Relaxed surfaces of Th2ReAl3 (P63/mmc)

Miller indices refer to the conventional cell with roughly a = 5.6 Å, c = 9.2 Å. A slab's termination, or an adsorbate's site, needn't be the most stable one. Unless it was free, the lattice is the bulk crystal's, which may come from another functional.

A (10-10) slab with Al2Th4 beyond the crystal's formula (26 Al, 8 Re and 20 Th atoms), relaxed in r2SCAN+rVV10:
54
Lattice="5.5613 0 0 0 18.3138 0 0 0 26.9676" pbc="T T F"
Al 0 2.279 7.901
Th 2.781 0.458 8.102
Th 2.781 4.097 8.082
Al 2.781 6.969 9.395
Th 0 8.692 9.418
Th 0 14.198 9.443
Al 2.781 15.919 9.433
Th 0 5.103 9.492
Th 0 17.787 9.521
Al 1.414 2.291 10.312
Al 4.147 2.291 10.312
Al 1.424 11.446 10.339
Al 4.137 11.446 10.339
Re 2.781 4.602 10.973
Re 2.781 9.179 11.033
Re 2.781 18.291 11.015
Re 2.781 13.714 11.079
Al 1.436 6.912 11.767
Al 4.125 6.912 11.767
Al 1.433 15.982 11.796
Al 4.128 15.982 11.796
Al 2.781 2.305 12.619
Al 2.781 11.431 12.643
Th 0 0.441 12.681
Th 0 4.158 12.682
Th 0 9.608 12.718
Th 0 13.267 12.722
Th 2.781 5.047 14.246
Th 2.781 8.706 14.25
Al 0 6.883 14.324
Th 2.781 14.155 14.285
Al 0 16.009 14.348
Th 2.781 17.872 14.287
Al 1.347 2.332 15.171
Al 4.214 2.332 15.171
Al 1.344 11.402 15.201
Al 4.217 11.402 15.201
Re 0 4.6 15.888
Re 0 9.135 15.935
Re 0 0.023 15.953
Re 0 13.712 15.994
Al 1.356 6.868 16.629
Al 4.205 6.868 16.629
Al 1.367 16.023 16.656
Al 4.195 16.023 16.656
Th 2.781 0.526 17.446
Al 0 2.395 17.535
Th 2.781 4.116 17.524
Th 2.781 9.622 17.549
Th 2.781 13.211 17.476
Al 0 11.345 17.572
Th 0 14.216 18.885
Th 0 17.855 18.865
Al 2.781 16.035 19.067

A (10-10) slab with Al2Th4 beyond the crystal's formula (14 Al, 4 Re and 12 Th atoms), relaxed in r2SCAN+rVV10:
30
Lattice="5.5613 0 0 0 9.1569 0 0 0 26.9676" pbc="T T F"
Al 0 2.289 7.854
Th 2.781 0.563 8.046
Th 2.781 4.015 8.046
Al 2.781 6.868 9.417
Th 0 5.079 9.485
Th 0 8.657 9.485
Al 1.421 2.289 10.296
Al 4.141 2.289 10.296
Re 2.781 4.602 10.993
Re 2.781 9.134 10.993
Al 1.437 6.868 11.822
Al 4.124 6.868 11.822
Al 2.781 2.289 12.609
Th 0 0.448 12.681
Th 0 4.131 12.681
Th 2.781 5.026 14.287
Th 2.781 8.709 14.287
Al 0 6.868 14.359
Al 1.344 2.289 15.145
Al 4.218 2.289 15.145
Re 0 0.023 15.975
Re 0 4.555 15.975
Al 1.36 6.868 16.672
Al 4.201 6.868 16.672
Th 2.781 0.5 17.483
Th 2.781 4.078 17.483
Al 0 2.289 17.55
Th 0 5.142 18.922
Th 0 8.594 18.922
Al 2.781 6.868 19.113

A (10-10) slab (18 Al, 6 Re and 12 Th atoms), relaxed in r2SCAN+rVV10:
36
Lattice="5.5613 0 0 0 9.1569 0 0 0 28.4634" pbc="T T F"
Th 0 5.102 7.785
Al 2.781 6.868 7.786
Th 0 8.634 7.785
Al 1.419 2.289 8.668
Al 4.142 2.289 8.668
Re 2.781 0.01 9.415
Re 2.781 4.568 9.415
Al 1.433 6.868 10.099
Al 4.128 6.868 10.099
Th 0 0.449 11.035
Al 2.781 2.289 10.97
Th 0 4.129 11.035
Th 2.781 5.018 12.604
Th 2.781 8.718 12.604
Al 0 6.868 12.669
Al 1.344 2.289 13.469
Al 4.217 2.289 13.469
Re 0 0 14.232
Re 0 4.578 14.232
Al 1.344 6.868 14.995
Al 4.217 6.868 14.995
Al 0 2.289 15.794
Th 2.781 0.439 15.859
Th 2.781 4.139 15.859
Th 0 5.028 17.428
Th 0 8.708 17.428
Al 2.781 6.868 17.493
Al 1.433 2.289 18.364
Al 4.128 2.289 18.364
Re 2.781 4.589 19.048
Re 2.781 9.147 19.048
Al 1.419 6.868 19.796
Al 4.142 6.868 19.796
Th 0 0.523 20.678
Al 2.781 2.289 20.677
Th 0 4.055 20.678

A (10-10) slab with Al6Th6 beyond the crystal's formula (30 Al, 8 Re and 22 Th atoms), relaxed in r2SCAN+rVV10:
60
Lattice="9.1569 0 0 0 11.1227 0 0 0 26.9676" pbc="T T F"
Al 2.298 5.57 7.908
Al 2.301 11.107 7.906
Th 0.53 8.339 8.046
Th 4.049 2.782 8.076
Th 4.063 8.333 8.069
Al 0.907 2.783 8.471
Th 8.636 0.103 9.37
Al 6.881 2.782 9.42
Th 8.635 5.457 9.375
Al 6.883 8.34 9.413
Th 5.063 0.011 9.48
Th 5.056 5.548 9.489
Al 2.274 6.968 10.309
Al 2.275 9.709 10.304
Al 2.298 1.399 10.358
Al 2.297 4.167 10.365
Re 4.569 2.779 11.01
Re 9.138 2.789 11.036
Re 0.001 8.339 10.962
Re 4.607 8.341 10.987
Al 6.873 1.445 11.805
Al 6.872 4.123 11.814
Al 6.898 6.99 11.782
Al 6.898 9.689 11.774
Al 2.279 2.781 12.639
Al 2.279 8.342 12.605
Th 0.436 5.566 12.697
Th 4.152 5.575 12.707
Th 0.434 11.121 12.673
Th 4.15 11.108 12.687
Al 6.878 0 14.329
Th 5.007 2.795 14.281
Th 8.723 2.782 14.294
Th 5.005 8.328 14.261
Th 8.721 8.338 14.271
Al 6.878 5.561 14.362
Al 2.284 1.335 15.162
Al 2.259 4.214 15.194
Al 2.259 6.914 15.186
Al 2.285 9.781 15.153
Re 0.019 11.115 15.932
Re 4.588 0.001 15.958
Re -0.001 5.564 16.005
Re 4.549 5.562 15.981
Al 6.859 1.382 16.609
Al 6.86 9.737 16.602
Al 6.882 4.195 16.664
Al 6.883 6.935 16.659
Th 4.094 2.77 17.487
Th 4.101 8.355 17.478
Al 2.276 11.121 17.548
Th 0.521 2.678 17.597
Al 2.273 5.564 17.555
Th 0.522 8.447 17.593
Al 8.25 11.12 18.496
Th 5.094 5.571 18.899
Th 8.627 5.564 18.922
Th 5.108 11.121 18.892
Al 6.856 2.797 19.061
Al 6.859 8.333 19.06

A (10-10) slab with Al4Th6 beyond the crystal's formula (28 Al, 8 Re and 22 Th atoms), relaxed in r2SCAN+rVV10:
58
Lattice="9.1569 0 0 0 11.1227 0 0 0 26.9676" pbc="T T F"
Al 2.357 5.696 7.895
Al 2.361 10.993 7.897
Th 3.963 2.786 8.108
Th 0.55 8.344 8.062
Th 4.124 8.335 8.082
Th 8.678 0.169 9.374
Al 6.827 2.781 9.417
Th 8.672 5.387 9.365
Al 6.917 8.339 9.426
Th 5.054 0.003 9.488
Th 5.04 5.559 9.511
Al 2.244 1.405 10.345
Al 2.268 6.971 10.326
Al 2.273 9.712 10.324
Al 2.242 4.161 10.35
Re 4.523 2.774 10.972
Re 9.12 2.788 11.049
Re 0.005 8.344 10.978
Re 4.61 8.345 11.006
Al 6.859 1.445 11.8
Al 6.856 4.122 11.808
Al 6.906 6.984 11.778
Al 6.908 9.697 11.77
Al 2.282 2.781 12.643
Al 2.284 8.343 12.621
Th 0.443 0 12.697
Th 0.435 5.566 12.699
Th 4.139 5.569 12.705
Th 4.151 11.113 12.683
Al 6.875 -0.001 14.325
Th 5.006 2.791 14.284
Th 8.714 2.781 14.27
Al 6.873 5.56 14.347
Th 5.018 8.334 14.262
Th 8.721 8.337 14.269
Al 2.298 1.336 15.168
Al 2.249 4.206 15.198
Al 2.251 6.919 15.19
Al 2.3 9.781 15.16
Re 0.037 11.115 15.919
Re 4.634 0.007 15.995
Re 4.547 5.558 15.962
Re 9.152 5.559 15.989
Al 6.913 1.376 16.622
Al 6.884 4.192 16.644
Al 6.889 6.932 16.642
Al 6.915 9.743 16.617
Th 4.102 2.777 17.48
Al 2.24 5.564 17.542
Th 4.117 8.344 17.457
Al 2.33 0 17.551
Th 0.479 2.612 17.593
Th 0.485 8.516 17.603
Th 5.033 5.568 18.886
Th 8.607 5.56 18.906
Th 5.194 11.117 18.859
Al 6.795 2.911 19.07
Al 6.8 8.208 19.072

A (10-10) slab with Al8Th4 beyond the crystal's formula (32 Al, 8 Re and 20 Th atoms), relaxed in r2SCAN+rVV10:
60
Lattice="9.1569 0 0 0 11.1227 0 0 0 26.9676" pbc="T T F"
Al 2.285 5.554 7.895
Al 2.294 11.115 7.895
Th 4.022 2.777 8.054
Th 0.556 8.338 8.054
Al 0.892 2.783 8.514
Al 3.686 8.344 8.514
Th 8.671 0.085 9.379
Al 6.872 2.778 9.372
Th 8.659 5.472 9.371
Th 5.065 5.646 9.379
Al 6.864 8.339 9.372
Th 5.076 11.033 9.371
Al 2.318 1.387 10.371
Al 2.315 4.173 10.373
Al 2.26 6.948 10.371
Al 2.263 9.734 10.373
Re 4.558 2.775 10.975
Re 9.131 2.79 11.04
Re 0.021 8.337 10.975
Re 4.605 8.352 11.04
Al 6.844 1.44 11.747
Al 6.843 4.122 11.747
Al 6.891 7.001 11.747
Al 6.893 9.683 11.747
Al 2.287 2.779 12.635
Al 2.291 8.341 12.635
Th 0.419 0.01 12.692
Th 0.419 5.554 12.704
Th 4.159 5.572 12.692
Th 4.159 11.115 12.704
Al 6.87 0.001 14.333
Th 4.998 2.788 14.263
Th 8.737 2.77 14.276
Al 6.866 5.563 14.333
Th 4.998 8.332 14.276
Th 8.738 8.35 14.263
Al 2.313 1.341 15.22
Al 2.264 4.22 15.22
Al 2.266 6.902 15.22
Al 2.314 9.781 15.22
Re 4.552 5.552 15.927
Re 0.026 11.113 15.927
Re 4.599 0.005 15.993
Re 9.136 5.567 15.993
Al 6.839 1.394 16.596
Al 6.894 4.169 16.595
Al 6.897 6.955 16.596
Al 6.842 9.731 16.595
Al 2.285 0.003 17.595
Th 0.486 2.696 17.589
Th 4.081 2.87 17.596
Al 2.293 5.564 17.595
Th 4.092 8.257 17.589
Th 0.498 8.432 17.596
Al 5.47 5.559 18.454
Al 8.265 11.12 18.454
Th 5.135 0.004 18.914
Th 8.601 5.565 18.914
Al 6.863 2.788 19.072
Al 6.872 8.349 19.072

A (10-10) slab with AlReTh4 beyond the crystal's formula (16 Al, 6 Re and 14 Th atoms), relaxed in r2SCAN+rVV10:
36
Lattice="5.5613 0 0 0 9.1569 0 0 0 28.4634" pbc="T T F"
Th 1.748 2.289 7.829
Th 5.403 5.111 7.761
Al 2.684 6.868 7.78
Th 5.403 8.624 7.761
Al 4.45 2.289 8.82
Re 2.786 0.011 9.408
Re 2.786 4.568 9.408
Al 1.398 6.868 10.088
Al 4.098 6.868 10.101
Al 2.77 2.289 10.871
Th 0.054 0.416 11.031
Th 0.054 4.162 11.031
Th 2.792 5.016 12.608
Th 2.792 8.719 12.608
Al 0.002 6.868 12.688
Al 4.222 2.289 13.441
Al 1.354 2.289 13.453
Re 0 0 14.232
Re 0 4.578 14.232
Al 1.34 6.868 15.023
Al 4.208 6.868 15.01
Al 5.56 2.289 15.776
Th 2.769 0.438 15.855
Th 2.769 4.141 15.855
Th 5.508 4.995 17.432
Th 5.508 8.741 17.432
Al 2.791 6.868 17.592
Al 1.464 2.289 18.362
Al 4.163 2.289 18.376
Re 2.775 4.589 19.056
Re 2.775 9.146 19.056
Al 1.111 6.868 19.643
Th 3.813 6.868 20.635
Th 0.158 0.533 20.702
Al 2.877 2.289 20.683
Th 0.158 4.046 20.702

A (10-10) slab with Al8Th8 beyond the crystal's formula (32 Al, 8 Re and 24 Th atoms), relaxed in r2SCAN+rVV10:
64
Lattice="5.5613 0 0 0 18.3138 0 0 0 28.5182" pbc="T T F"
Al 1.43 6.873 7.911
Al 4.131 6.873 7.911
Al 0 2.216 8.606
Al 0 11.522 8.615
Th 2.781 3.962 8.679
Th 2.781 9.774 8.691
Th 2.781 0.533 8.823
Th 2.781 13.203 8.838
Th 0 5.048 10.18
Al 2.781 6.874 10.249
Th 0 8.695 10.195
Al 2.781 16.023 10.225
Th 0 14.224 10.294
Th 0 17.815 10.28
Al 1.429 2.28 11.057
Al 4.132 2.28 11.057
Al 1.425 11.457 11.084
Al 4.136 11.457 11.084
Re 2.781 4.587 11.768
Re 2.781 9.157 11.769
Re 2.781 13.766 11.786
Re 2.781 18.277 11.782
Al 1.431 6.876 12.57
Al 4.13 6.876 12.57
Al 1.437 16.019 12.625
Al 4.124 16.019 12.625
Al 2.781 2.281 13.372
Th 0 4.129 13.421
Al 2.781 11.456 13.394
Th 0 0.451 13.459
Th 0 9.605 13.455
Th 0 13.29 13.498
Th 2.781 5.024 15.02
Al 0 6.858 15.124
Th 2.781 8.709 15.063
Th 2.781 14.184 15.097
Al 0 16.033 15.147
Th 2.781 17.863 15.06
Al 1.343 2.295 15.893
Al 4.218 2.295 15.893
Al 1.35 11.438 15.948
Al 4.212 11.438 15.948
Re 0 0.037 16.737
Re 0 4.548 16.732
Re 0 9.156 16.749
Re 0 13.727 16.75
Al 1.355 6.857 17.434
Al 4.206 6.857 17.434
Al 1.352 16.034 17.461
Al 4.21 16.034 17.461
Th 2.781 0.498 18.238
Th 2.781 4.09 18.224
Al 0 2.291 18.293
Th 2.781 9.619 18.324
Al 0 11.44 18.269
Th 2.781 13.266 18.338
Th 0 5.111 19.681
Th 0 17.781 19.695
Th 0 8.54 19.828
Th 0 14.352 19.839
Al 2.781 6.792 19.903
Al 2.781 16.098 19.913
Al 1.35 11.441 20.607
Al 4.211 11.441 20.607

A (10-10) slab with Al2Th10 beyond the crystal's formula (26 Al, 8 Re and 26 Th atoms), relaxed in r2SCAN+rVV10:
60
Lattice="5.5613 0 0 0 18.3138 0 0 0 26.9676" pbc="T T F"
Th 0 11.429 7.305
Al 0 2.311 7.895
Th 2.781 9.582 8.012
Th 2.781 13.277 7.994
Th 2.781 0.547 8.068
Th 2.781 4.067 8.085
Th 0 14.239 9.418
Al 2.781 16.052 9.446
Th 0 5.087 9.529
Al 2.781 6.844 9.501
Th 0 8.645 9.458
Th 0 17.824 9.494
Al 1.404 11.442 10.191
Al 4.157 11.442 10.191
Al 1.416 2.299 10.319
Al 4.145 2.299 10.319
Re 2.781 4.592 11.034
Re 2.781 9.133 11.032
Re 2.781 13.757 11.01
Re 2.781 18.308 11.009
Al 1.437 16.029 11.816
Al 4.124 16.029 11.816
Al 1.444 6.863 11.876
Al 4.117 6.863 11.876
Al 2.781 11.437 12.528
Al 2.781 2.301 12.631
Th 0 13.296 12.63
Th 0 0.44 12.687
Th 0 4.155 12.73
Th 0 9.579 12.671
Th 2.781 14.159 14.237
Th 2.781 5.018 14.337
Th 2.781 8.735 14.296
Al 0 16.013 14.336
Th 2.781 17.874 14.281
Al 0 6.877 14.44
Al 1.336 11.45 15.091
Al 4.225 11.45 15.091
Al 1.344 2.285 15.151
Al 4.218 2.285 15.151
Re 0 9.181 15.936
Re 0 13.722 15.934
Re 0 0.006 15.958
Re 0 4.557 15.958
Al 1.364 16.015 16.648
Al 4.197 16.015 16.648
Al 1.376 6.872 16.777
Al 4.185 6.872 16.777
Th 2.781 13.227 17.438
Th 2.781 0.489 17.474
Al 0 2.262 17.521
Th 2.781 4.075 17.55
Th 2.781 9.669 17.509
Al 0 11.47 17.467
Th 0 14.247 18.882
Th 0 17.767 18.899
Th 0 5.037 18.973
Th 0 8.732 18.956
Al 2.781 16.003 19.073
Th 2.781 6.885 19.662

A (10-10) slab with Al2Re2Th8 beyond the crystal's formula (26 Al, 10 Re and 24 Th atoms), relaxed in r2SCAN+rVV10:
60
Lattice="9.1569 0 0 0 11.1227 0 0 0 26.9676" pbc="T T F"
Al 2.289 5.563 7.798
Th 0.691 2.626 7.979
Th 3.888 2.626 7.979
Th 0.692 8.493 7.976
Th 3.886 8.493 7.976
Re 2.289 11.12 8.165
Al 6.868 2.807 9.378
Th 5.102 5.564 9.397
Th 8.633 5.564 9.397
Al 6.868 8.318 9.385
Th 5 11.118 9.456
Th 8.735 11.118 9.456
Al 2.289 4.124 10.264
Al 2.289 7.004 10.267
Al 2.289 1.397 10.353
Al 2.289 9.721 10.355
Re 4.596 2.788 11.009
Re 9.139 2.788 11.009
Re 4.6 8.341 11.015
Re 9.136 8.341 11.015
Al 6.868 1.452 11.788
Al 6.868 4.129 11.776
Al 6.868 7 11.788
Al 6.868 9.669 11.798
Al 2.289 2.792 12.597
Al 2.289 8.33 12.611
Th 0.437 5.572 12.673
Th 4.142 5.572 12.673
Th 0.415 11.112 12.732
Th 4.164 11.112 12.732
Th 4.993 2.791 14.236
Th 8.742 2.791 14.236
Th 5.015 8.331 14.295
Th 8.72 8.331 14.295
Al 6.868 5.574 14.357
Al 6.868 11.111 14.37
Al 2.289 1.329 15.18
Al 2.289 4.234 15.169
Al 2.289 6.903 15.179
Al 2.289 9.774 15.192
Re 0.021 5.562 15.953
Re 4.557 5.562 15.953
Re 0.018 11.116 15.958
Re 4.56 11.116 15.958
Al 6.868 1.383 16.615
Al 6.868 4.183 16.612
Al 6.868 6.899 16.7
Al 6.868 9.779 16.703
Th 0.422 2.785 17.511
Th 4.157 2.785 17.511
Al 2.289 5.585 17.583
Th 0.524 8.339 17.57
Th 4.055 8.339 17.57
Al 2.289 11.096 17.589
Re 6.868 2.783 18.803
Th 5.269 0.154 18.989
Th 8.466 0.154 18.989
Th 5.271 5.411 18.992
Th 8.464 5.411 18.992
Al 6.868 8.341 19.169
